Relaxed point defects in In3Li3Zn7Mg2S13Se2 (P1)

Each is one defect in a periodic cell, named by the atoms that it adds and removes. Nearby atoms may have rearranged, and its site needn't be the most stable one. Unless it was free, the lattice is the bulk crystal's, which may come from another functional.

P in place of one S atom (In6Li6Mg4PS25Se4Zn14, charge +1), relaxed in r2SCAN:
60
Lattice="-4.436 4.3878 8.3677 4.4346 -4.4067 8.3658 8.793 8.7936 0.0008" pbc="T T T"
P 1.528 1.22 1.131
S 6.958 7.894 1.461
Zn 4.331 4.358 2.825
Zn 7.887 6.159 2.754
In 2.442 -0.627 2.924
Zn 0.837 2.788 3.57
S 4.391 0.161 4.208
Se 6.133 5.246 4.222
S 9.473 7.1 4.241
S 2.756 3.546 4.359
S -0.888 1.712 4.453
Li 10.377 5.183 5.418
Zn 3.597 1.808 5.649
Zn 7.04 3.437 5.618
Li 1.754 5.305 5.647
Zn -1.78 3.456 5.683
Mg 5.244 7.147 5.668
Zn 8.794 8.781 5.722
S 3.314 -2.707 6.788
S 5.217 11.319 6.819
S -0.035 4.35 6.936
S 5.343 2.542 7.02
S 8.729 4.326 6.991
Se 1.905 0.774 7.123
S 3.436 6.289 7.066
S 7.039 8.038 7.053
In -0.839 6.313 8.181
In 4.359 4.394 8.289
Zn 2.644 -1.221 8.384
Li 6.137 0.669 8.43
In 7.992 6.21 8.353
Mg 0.786 2.642 8.48
Mg 9.602 2.583 8.454
Zn 2.667 7.989 8.514
Li 6.051 9.725 8.465
S 4.902 -1.305 9.689
S 7.824 1.629 9.838
S 2.59 3.604 9.827
S 0.85 7.172 9.751
S 4.339 8.831 9.848
S -1.041 1.907 9.875
S 6.091 5.383 9.86
S 9.707 7.135 9.854
Zn 8.618 8.874 11.1
In 7.055 3.481 11.242
Li 10.686 5.347 11.209
Li 1.727 5.46 11.189
Zn 5.133 7.247 11.313
Zn 3.299 2.281 11.487
S 7.021 7.906 12.445
Se 1.764 0.795 12.489
S 8.855 4.481 12.543
S 5.199 2.655 12.626
S 3.515 6.22 12.586
Zn 7.903 6.234 13.758
Mg 0.74 2.677 13.932
Zn 4.403 4.538 13.867
S 2.639 3.659 15.12
Se 6.231 5.257 15.284
In 8.599 8.649 16.533

P in place of one S atom (In6Li6Mg4PS25Se4Zn14, charge +3), relaxed in r2SCAN:
60
Lattice="-4.436 4.3878 8.3677 4.4346 -4.4067 8.3658 8.793 8.7936 0.0008" pbc="T T T"
S 1.663 0.967 1.345
S 7.021 7.873 1.452
Zn 0.926 2.926 2.267
Zn 4.76 4.718 2.474
Zn 7.937 6.035 2.606
S 9.599 6.802 4.087
S 4.381 0.107 4.222
Se 6.189 5.328 4.208
S 1.697 3.01 4.403
P 0.141 1.853 5.316
Zn 8.592 8.365 5.255
Zn 7.053 3.43 5.531
Zn 3.494 1.721 5.569
Li 10.523 5.13 5.565
Li 1.596 5.271 5.634
Mg 5.134 7.132 5.678
Zn -1.633 3.497 5.919
S 5.183 2.688 6.78
S 3.416 -2.555 6.935
S 8.703 4.35 6.93
S 7.035 8.057 6.891
S 5.283 11.34 6.883
Se 1.571 1.058 7.007
S 3.344 6.204 7.008
S -0.033 4.542 7.206
Li 6.04 0.995 8.246
In 4.271 4.38 8.33
In 7.926 6.222 8.273
In -0.854 6.492 8.316
Mg 9.618 2.644 8.375
Zn 2.625 -1.102 8.513
Zn 2.668 7.909 8.455
Li 6.106 9.688 8.455
Mg 0.815 2.847 8.701
S 4.243 0.111 9.602
S 7.802 1.715 9.778
S 6.085 5.381 9.813
S 9.65 7.106 9.797
S 4.377 8.706 9.765
S -0.905 1.683 9.881
S 0.887 7.162 9.876
S 2.688 3.54 9.993
Li 10.404 5.219 11.003
Zn 3.539 1.726 11.185
In -1.813 3.483 11.246
In 7.003 3.519 11.294
Li 1.794 5.385 11.268
Zn 5.179 7.206 11.328
Zn 8.724 8.746 11.254
S 7.037 7.874 12.521
Se 1.872 0.657 12.609
S 5.166 2.604 12.604
S 8.841 4.502 12.58
S 3.55 6.197 12.597
Zn 4.389 4.462 13.847
Zn 7.905 6.227 13.85
Mg 0.869 2.637 13.93
S 2.602 3.737 15.229
Se 6.206 5.213 15.309
In 8.641 8.689 16.546

P in place of one S atom (In6Li6Mg4PS25Se4Zn14, charge +2, atomic moments summing to 0.6 μB), loosely relaxed in r2SCAN:
60
Lattice="-4.436 4.3878 8.3677 4.4346 -4.4067 8.3658 8.793 8.7936 0.0008" pbc="T T T"
S 1.705 0.92 1.381
S 7.063 7.856 1.447
Zn 0.787 2.744 2.43
Zn 4.761 4.688 2.448
Zn 7.977 6.087 2.713
S 4.395 0.136 4.203
Se 6.167 5.3 4.211
S 9.556 6.97 4.213
S 1.721 3.029 4.546
P -0.182 2.085 4.669
Zn 7.029 3.409 5.55
Zn 3.409 1.629 5.637
Zn -1.731 3.618 5.644
Li 10.524 5.2 5.568
Li 1.565 5.311 5.65
Zn 8.859 8.69 5.562
Mg 5.186 7.141 5.68
S 5.176 2.635 6.789
S 5.31 11.351 6.806
S 8.697 4.354 6.927
S 7.063 8.058 6.912
S 3.434 -2.578 7.016
S 3.369 6.224 7.004
Se 1.756 0.731 7.137
S -0.1 4.435 7.122
Li 6.051 0.956 8.311
In 4.282 4.365 8.303
In 7.962 6.239 8.297
In -0.863 6.389 8.313
Mg 9.649 2.675 8.378
Li 6.069 9.672 8.406
Mg 0.811 2.656 8.528
Zn 2.686 7.93 8.463
Zn 2.637 -1.008 8.552
S 4.329 0.04 9.74
S -0.956 1.667 9.831
S 7.84 1.741 9.773
S 6.081 5.376 9.806
S 0.898 7.132 9.837
S 4.365 8.748 9.812
S 2.632 3.501 9.88
S 9.679 7.038 9.871
Zn 3.528 1.743 11.137
Li 10.547 5.21 11.096
Li 1.807 5.337 11.222
Zn 8.684 8.729 11.186
In -1.8 3.424 11.286
In 7.016 3.529 11.286
Zn 5.17 7.196 11.327
Se 1.735 0.862 12.535
S 7.014 7.893 12.522
S 5.15 2.63 12.578
S 8.848 4.497 12.579
S 3.534 6.183 12.595
Zn 7.909 6.24 13.835
Zn 4.384 4.463 13.861
Mg 0.805 2.725 14.004
S 2.633 3.712 15.27
Se 6.213 5.227 15.308
In 8.702 8.667 16.552

P in place of one S atom (In15Li15Mg10PS64Se10Zn35, charge -1), relaxed in r2SCAN:
150
Lattice="-4.4748 13.1818 8.3691 13.2276 4.3869 8.3666 -4.4734 13.2008 -8.3645" pbc="T T T"
P -2.805 14.242 -6.864
In -1.89 12.354 -5.499
Zn -3.671 15.935 -5.445
S -1.814 7.916 -4.193
S -1.868 16.745 -4.172
S -3.726 11.414 -4.118
S -0.046 13.292 -4.124
Zn -0.932 6.25 -2.863
Zn -0.973 15.048 -2.894
Li -2.741 9.653 -2.785
Zn 2.561 16.646 -2.779
Li -2.794 18.466 -2.78
Mg 0.757 11.517 -2.713
S 0.845 6.99 -1.471
S 0.798 15.788 -1.475
S 2.604 12.439 -1.42
Se -2.673 14.029 -1.413
S 4.254 17.534 -1.391
S -4.566 17.551 -1.372
S -6.267 21.254 -1.413
S -1.039 10.638 -1.306
S -1.076 19.445 -1.312
In -0.122 8.747 -0.055
In 3.548 10.648 -0.052
In -0.164 17.546 -0.064
In 3.519 19.447 -0.057
In 8.723 17.584 -0.005
In -5.327 19.458 -0.045
Li 1.651 5.254 0.059
Zn -1.791 12.343 0.148
Li 1.61 14.075 0.06
Mg -3.652 15.821 0.087
Mg 5.181 15.821 0.085
Li -7.247 22.907 0.072
Zn -1.83 21.133 0.159
S -0.065 4.391 1.491
S 3.44 6.092 1.472
S -1.815 7.892 1.499
S 1.664 9.773 1.467
S -3.569 11.514 1.458
S 5.268 11.509 1.46
S -0.087 13.163 1.483
S 3.401 14.889 1.464
S -1.846 16.673 1.492
S 6.961 16.654 1.479
S 1.626 18.575 1.455
S -3.598 20.297 1.47
S 5.235 20.303 1.459
S -0.122 21.96 1.483
S -5.451 23.678 1.497
Zn 4.283 4.318 2.813
Zn -0.914 6.104 2.755
Li -2.64 9.744 2.846
Li 6.193 9.733 2.844
Zn 4.258 13.152 2.821
Zn -0.948 14.894 2.762
Zn 7.905 14.927 2.758
Li -2.672 18.521 2.848
Li 6.184 18.518 2.835
Zn 4.223 21.938 2.818
Zn -4.615 21.95 2.821
Zn -0.989 23.692 2.752
In 2.576 7.869 2.921
In 2.545 16.676 2.91
Zn 0.724 11.599 2.987
Zn 9.56 11.609 2.985
Zn 0.694 20.393 2.983
Se 6.122 5.244 4.185
S 0.686 7.044 4.233
S 4.377 8.901 4.224
S 2.578 12.313 4.168
Se -2.745 14.041 4.201
Se 6.091 14.04 4.19
S 0.663 15.828 4.218
S -4.485 17.691 4.229
S 4.349 17.7 4.212
S 2.541 21.11 4.171
Se -2.774 22.828 4.202
Se 6.039 22.84 4.205
S 0.613 24.619 4.228
S -0.91 10.591 4.262
S 7.925 10.584 4.26
S -0.937 19.38 4.257
S 7.884 19.395 4.278
Zn 8.758 8.841 5.527
Zn -0.077 8.857 5.532
Zn 3.458 10.647 5.504
Zn -0.122 17.626 5.528
Zn 8.719 17.625 5.496
Zn 3.427 19.437 5.497
Zn -0.162 26.43 5.526
Zn -1.817 12.248 5.628
Zn 7.007 12.247 5.59
Li 1.656 14.057 5.579
Mg 5.175 15.912 5.649
Zn -1.858 21.031 5.595
Zn 6.978 21.04 5.598
Li 1.611 22.843 5.583
Mg 5.203 7.11 5.652
Mg -3.676 15.902 5.691
Mg 5.122 24.715 5.665
S 7.039 8.04 6.942
S -3.614 11.39 6.879
S 5.237 11.385 6.89
S -1.814 16.837 6.925
S 7.003 16.841 6.944
Se 1.728 18.422 6.949
S 5.196 20.185 6.894
S 12.192 6.223 7.027
Se 1.763 9.63 6.967
Se 10.593 9.626 6.958
S 8.701 13.128 6.985
S -0.105 13.151 6.963
S 3.373 15.037 7.045
S -0.163 21.922 6.986
Se 1.681 27.203 6.952
S 3.317 23.831 7.058
In 4.259 13.139 8.305
In 7.943 15.043 8.305
In 4.229 21.937 8.313
Li 6.049 9.672 8.427
In -0.962 15.008 8.366
Li 6.016 18.471 8.428
Zn 11.504 7.913 8.506
Mg 0.747 11.435 8.457
Mg 9.613 11.416 8.462
Zn 2.604 16.725 8.518
Mg 0.735 20.199 8.462
Zn 2.574 25.531 8.53
S 7.838 10.485 9.837
S 6.054 14.161 9.82
S 0.845 15.91 9.804
S 4.316 17.557 9.842
S 7.804 19.286 9.839
S 6.016 22.958 9.836
S 2.579 12.269 9.86
S 2.541 21.061 9.861
S 4.276 26.354 9.854
Zn 3.448 19.279 11.118
Li 1.732 14.131 11.207
Zn 8.654 17.539 11.194
In 6.97 12.268 11.281
Zn 5.117 15.985 11.343
In 6.94 21.061 11.294
S 6.964 16.697 12.527
S 8.77 13.291 12.584
S 3.483 14.97 12.62
S 5.046 20.215 12.591
Zn 7.863 15.046 13.874
Li 6.033 18.426 13.941
